Relaxed surfaces of Ni3Be2 (I4/mmm)

Miller indices refer to the conventional cell with roughly a = 2.5 Å, c = 41.9 Å. A slab's termination, or an adsorbate's site, needn't be the most stable one. Unless it was free, the lattice is the bulk crystal's, which may come from another functional.

A (001) slab (6 Be and 9 Ni atoms, net moment 1.6 μB), relaxed in RPBE with the first 10 atoms held:
15
Lattice="2.5931 0 0 0 2.5931 0 0 0 33.5298" pbc="T T F"
Be 1.297 1.297 11.014
Ni 0 0 12.366
Be 1.297 1.297 13.71
Ni 0 0 15.057
Be 1.297 1.297 16.405
Ni 0 0 17.749
Be 1.297 1.297 19.1
Ni 0 0 20.435
Be 1.297 1.297 21.809
Ni 0 0 23.125
Ni 0 0 7.009
Be 1.297 1.297 8.277
Ni 0 0 9.685
Ni 1.297 1.297 24.888
Ni 0 0 26.502

A (001) slab with H added as an adsorbate (24 Be, 1 H and 36 Ni atoms, net moment 6.2 μB), relaxed in RPBE with the first 48 atoms held:
61
Lattice="5.1863 0 0 0 5.1863 0 0 0 33.5298" pbc="T T F"
Ni 0 0 5.777
Ni 2.593 0 5.777
Ni 0 2.593 5.777
Ni 2.593 2.593 5.777
Ni 1.297 1.297 7.392
Ni 3.89 1.297 7.392
Ni 1.297 3.89 7.392
Ni 3.89 3.89 7.392
Ni 0 0 9.155
Ni 2.593 0 9.155
Ni 0 2.593 9.155
Ni 2.593 2.593 9.155
Be 1.297 1.297 10.471
Be 3.89 1.297 10.471
Be 1.297 3.89 10.471
Be 3.89 3.89 10.471
Ni 0 0 11.845
Ni 2.593 0 11.845
Ni 0 2.593 11.845
Ni 2.593 2.593 11.845
Be 1.297 1.297 13.179
Be 3.89 1.297 13.179
Be 1.297 3.89 13.179
Be 3.89 3.89 13.179
Ni 0 0 14.53
Ni 2.593 0 14.53
Ni 0 2.593 14.53
Ni 2.593 2.593 14.53
Be 1.297 1.297 15.875
Be 3.89 1.297 15.875
Be 1.297 3.89 15.875
Be 3.89 3.89 15.875
Ni 0 0 17.222
Ni 2.593 0 17.222
Ni 0 2.593 17.222
Ni 2.593 2.593 17.222
Be 1.297 1.297 18.569
Be 3.89 1.297 18.569
Be 1.297 3.89 18.569
Be 3.89 3.89 18.569
Ni 0 0 19.914
Ni 2.593 0 19.914
Ni 0 2.593 19.914
Ni 2.593 2.593 19.914
Be 1.297 1.297 21.265
Be 3.89 1.297 21.265
Be 1.297 3.89 21.265
Be 3.89 3.89 21.265
Ni 2.595 2.595 22.595
Ni 5.184 2.595 22.595
Ni 2.595 5.184 22.595
Ni 5.184 5.184 22.595
Be 1.297 1.297 23.968
Be 3.89 1.297 24
Be 1.297 3.89 24
Be 3.89 3.89 24.018
Ni 0.004 0.004 25.286
Ni 2.589 0.004 25.286
Ni 0.004 2.589 25.286
Ni 2.589 2.589 25.286
H 1.297 1.297 25.722

A (001) slab with H added as an adsorbate (24 Be, 1 H and 36 Ni atoms, net moment 6.2 μB), relaxed in RPBE with the first 48 atoms held:
61
Lattice="5.1863 0 0 0 5.1863 0 0 0 33.5298" pbc="T T F"
Ni 0 0 5.777
Ni 2.593 0 5.777
Ni 0 2.593 5.777
Ni 2.593 2.593 5.777
Ni 1.297 1.297 7.392
Ni 3.89 1.297 7.392
Ni 1.297 3.89 7.392
Ni 3.89 3.89 7.392
Ni 0 0 9.155
Ni 2.593 0 9.155
Ni 0 2.593 9.155
Ni 2.593 2.593 9.155
Be 1.297 1.297 10.471
Be 3.89 1.297 10.471
Be 1.297 3.89 10.471
Be 3.89 3.89 10.471
Ni 0 0 11.845
Ni 2.593 0 11.845
Ni 0 2.593 11.845
Ni 2.593 2.593 11.845
Be 1.297 1.297 13.179
Be 3.89 1.297 13.179
Be 1.297 3.89 13.179
Be 3.89 3.89 13.179
Ni 0 0 14.53
Ni 2.593 0 14.53
Ni 0 2.593 14.53
Ni 2.593 2.593 14.53
Be 1.297 1.297 15.875
Be 3.89 1.297 15.875
Be 1.297 3.89 15.875
Be 3.89 3.89 15.875
Ni 0 0 17.222
Ni 2.593 0 17.222
Ni 0 2.593 17.222
Ni 2.593 2.593 17.222
Be 1.297 1.297 18.569
Be 3.89 1.297 18.569
Be 1.297 3.89 18.569
Be 3.89 3.89 18.569
Ni 0 0 19.914
Ni 2.593 0 19.914
Ni 0 2.593 19.914
Ni 2.593 2.593 19.914
Be 1.297 1.297 21.265
Be 3.89 1.297 21.265
Be 1.297 3.89 21.265
Be 3.89 3.89 21.265
Ni 0 0.003 22.595
Ni 2.593 0.003 22.597
Ni 0 2.59 22.595
Ni 2.593 2.591 22.597
Be 1.3 1.297 24.005
Be 3.887 1.297 24.006
Be 1.287 3.89 23.978
Be 3.9 3.89 23.981
Ni 0.002 2.622 25.301
Ni 2.594 2.596 25.258
Ni 0.002 5.157 25.301
Ni 2.594 5.183 25.258
H 0.04 3.89 26.333

A (001) slab with H added as an adsorbate (24 Be, 1 H and 36 Ni atoms, net moment 5.7 μB), relaxed in RPBE with the first 52 atoms held:
61
Lattice="5.1863 0 0 0 5.1863 0 0 0 33.5298" pbc="T T F"
Ni 0 0 5.759
Ni 2.593 0 5.759
Ni 0 2.593 5.759
Ni 2.593 2.593 5.759
Be 1.297 1.297 7.027
Be 3.89 1.297 7.027
Be 1.297 3.89 7.027
Be 3.89 3.89 7.027
Ni 0 0 8.435
Ni 2.593 0 8.435
Ni 0 2.593 8.435
Ni 2.593 2.593 8.435
Be 1.297 1.297 9.764
Be 3.89 1.297 9.764
Be 1.297 3.89 9.764
Be 3.89 3.89 9.764
Ni 0 0 11.116
Ni 2.593 0 11.116
Ni 0 2.593 11.116
Ni 2.593 2.593 11.116
Be 1.297 1.297 12.46
Be 3.89 1.297 12.46
Be 1.297 3.89 12.46
Be 3.89 3.89 12.46
Ni 0 0 13.807
Ni 2.593 0 13.807
Ni 0 2.593 13.807
Ni 2.593 2.593 13.807
Be 1.297 1.297 15.155
Be 3.89 1.297 15.155
Be 1.297 3.89 15.155
Be 3.89 3.89 15.155
Ni 0 0 16.499
Ni 2.593 0 16.499
Ni 0 2.593 16.499
Ni 2.593 2.593 16.499
Be 1.297 1.297 17.85
Be 3.89 1.297 17.85
Be 1.297 3.89 17.85
Be 3.89 3.89 17.85
Ni 0 0 19.185
Ni 2.593 0 19.185
Ni 0 2.593 19.185
Ni 2.593 2.593 19.185
Be 1.297 1.297 20.559
Be 3.89 1.297 20.559
Be 1.297 3.89 20.559
Be 3.89 3.89 20.559
Ni 0 0 21.875
Ni 2.593 0 21.875
Ni 0 2.593 21.875
Ni 2.593 2.593 21.875
Ni 1.297 1.297 23.603
Ni 3.89 1.297 23.626
Ni 1.297 3.89 23.626
Ni 3.89 3.89 23.666
Ni 0.014 0.014 25.272
Ni 2.579 0.014 25.272
Ni 0.014 2.579 25.272
Ni 2.579 2.579 25.272
H 1.297 1.297 25.76

A (001) slab with OH added as an adsorbate (24 Be, 1 H, 36 Ni and 1 O atoms, net moment 6.3 μB), relaxed in RPBE with the first 52 atoms held:
62
Lattice="5.1863 0 0 0 5.1863 0 0 0 33.5298" pbc="T T F"
Ni 0 0 5.759
Ni 2.593 0 5.759
Ni 0 2.593 5.759
Ni 2.593 2.593 5.759
Be 1.297 1.297 7.027
Be 3.89 1.297 7.027
Be 1.297 3.89 7.027
Be 3.89 3.89 7.027
Ni 0 0 8.435
Ni 2.593 0 8.435
Ni 0 2.593 8.435
Ni 2.593 2.593 8.435
Be 1.297 1.297 9.764
Be 3.89 1.297 9.764
Be 1.297 3.89 9.764
Be 3.89 3.89 9.764
Ni 0 0 11.116
Ni 2.593 0 11.116
Ni 0 2.593 11.116
Ni 2.593 2.593 11.116
Be 1.297 1.297 12.46
Be 3.89 1.297 12.46
Be 1.297 3.89 12.46
Be 3.89 3.89 12.46
Ni 0 0 13.807
Ni 2.593 0 13.807
Ni 0 2.593 13.807
Ni 2.593 2.593 13.807
Be 1.297 1.297 15.155
Be 3.89 1.297 15.155
Be 1.297 3.89 15.155
Be 3.89 3.89 15.155
Ni 0 0 16.499
Ni 2.593 0 16.499
Ni 0 2.593 16.499
Ni 2.593 2.593 16.499
Be 1.297 1.297 17.85
Be 3.89 1.297 17.85
Be 1.297 3.89 17.85
Be 3.89 3.89 17.85
Ni 0 0 19.185
Ni 2.593 0 19.185
Ni 0 2.593 19.185
Ni 2.593 2.593 19.185
Be 1.297 1.297 20.559
Be 3.89 1.297 20.559
Be 1.297 3.89 20.559
Be 3.89 3.89 20.559
Ni 0 0 21.875
Ni 2.593 0 21.875
Ni 0 2.593 21.875
Ni 2.593 2.593 21.875
Ni 1.317 1.297 23.627
Ni 3.872 1.297 23.629
Ni 1.339 3.89 23.628
Ni 3.844 3.89 23.637
Ni 0.006 2.618 25.18
Ni 0.006 5.161 25.18
Ni 2.584 2.617 25.387
Ni 2.584 5.162 25.387
O 2.667 1.297 26.823
H 1.848 1.297 27.35

A (001) slab with OH added as an adsorbate (24 Be, 1 H, 36 Ni and 1 O atoms, net moment 6.2 μB), relaxed in RPBE with the first 48 atoms held:
62
Lattice="5.1863 0 0 0 5.1863 0 0 0 33.5298" pbc="T T F"
Ni 0 0 5.777
Ni 2.593 0 5.777
Ni 0 2.593 5.777
Ni 2.593 2.593 5.777
Ni 1.297 1.297 7.392
Ni 3.89 1.297 7.392
Ni 1.297 3.89 7.392
Ni 3.89 3.89 7.392
Ni 0 0 9.155
Ni 2.593 0 9.155
Ni 0 2.593 9.155
Ni 2.593 2.593 9.155
Be 1.297 1.297 10.471
Be 3.89 1.297 10.471
Be 1.297 3.89 10.471
Be 3.89 3.89 10.471
Ni 0 0 11.845
Ni 2.593 0 11.845
Ni 0 2.593 11.845
Ni 2.593 2.593 11.845
Be 1.297 1.297 13.179
Be 3.89 1.297 13.179
Be 1.297 3.89 13.179
Be 3.89 3.89 13.179
Ni 0 0 14.53
Ni 2.593 0 14.53
Ni 0 2.593 14.53
Ni 2.593 2.593 14.53
Be 1.297 1.297 15.875
Be 3.89 1.297 15.875
Be 1.297 3.89 15.875
Be 3.89 3.89 15.875
Ni 0 0 17.222
Ni 2.593 0 17.222
Ni 0 2.593 17.222
Ni 2.593 2.593 17.222
Be 1.297 1.297 18.569
Be 3.89 1.297 18.569
Be 1.297 3.89 18.569
Be 3.89 3.89 18.569
Ni 0 0 19.914
Ni 2.593 0 19.914
Ni 0 2.593 19.914
Ni 2.593 2.593 19.914
Be 1.297 1.297 21.265
Be 3.89 1.297 21.265
Be 1.297 3.89 21.265
Be 3.89 3.89 21.265
Ni 2.597 0 22.601
Ni 5.183 0 22.601
Ni 2.603 2.593 22.594
Ni 5.176 2.593 22.594
Be 1.297 1.279 23.95
Be 1.297 3.904 23.943
Be 3.89 1.245 24.004
Be 3.89 3.945 24.007
Ni 2.6 2.593 25.187
Ni 5.18 2.593 25.187
Ni 0.057 0.005 25.329
Ni 2.536 0.005 25.329
O 1.297 5.099 26.859
H 1.297 0.752 27.354

A (001) slab with OH added as an adsorbate (24 Be, 1 H, 36 Ni and 1 O atoms, net moment 6.4 μB), relaxed in RPBE with the first 52 atoms held:
62
Lattice="5.1863 0 0 0 5.1863 0 0 0 33.5298" pbc="T T F"
Ni 0 0 5.759
Ni 2.593 0 5.759
Ni 0 2.593 5.759
Ni 2.593 2.593 5.759
Be 1.297 1.297 7.027
Be 3.89 1.297 7.027
Be 1.297 3.89 7.027
Be 3.89 3.89 7.027
Ni 0 0 8.435
Ni 2.593 0 8.435
Ni 0 2.593 8.435
Ni 2.593 2.593 8.435
Be 1.297 1.297 9.764
Be 3.89 1.297 9.764
Be 1.297 3.89 9.764
Be 3.89 3.89 9.764
Ni 0 0 11.116
Ni 2.593 0 11.116
Ni 0 2.593 11.116
Ni 2.593 2.593 11.116
Be 1.297 1.297 12.46
Be 3.89 1.297 12.46
Be 1.297 3.89 12.46
Be 3.89 3.89 12.46
Ni 0 0 13.807
Ni 2.593 0 13.807
Ni 0 2.593 13.807
Ni 2.593 2.593 13.807
Be 1.297 1.297 15.155
Be 3.89 1.297 15.155
Be 1.297 3.89 15.155
Be 3.89 3.89 15.155
Ni 0 0 16.499
Ni 2.593 0 16.499
Ni 0 2.593 16.499
Ni 2.593 2.593 16.499
Be 1.297 1.297 17.85
Be 3.89 1.297 17.85
Be 1.297 3.89 17.85
Be 3.89 3.89 17.85
Ni 0 0 19.185
Ni 2.593 0 19.185
Ni 0 2.593 19.185
Ni 2.593 2.593 19.185
Be 1.297 1.297 20.559
Be 3.89 1.297 20.559
Be 1.297 3.89 20.559
Be 3.89 3.89 20.559
Ni 0 0 21.875
Ni 2.593 0 21.875
Ni 0 2.593 21.875
Ni 2.593 2.593 21.875
Ni 1.297 1.297 23.568
Ni 3.89 1.297 23.627
Ni 1.297 3.89 23.627
Ni 3.89 3.89 23.699
Ni 2.599 2.599 25.295
Ni 5.18 2.599 25.295
Ni 2.599 5.18 25.295
Ni 5.18 5.18 25.295
O 1.297 1.297 26.439
H 1.297 1.297 27.414
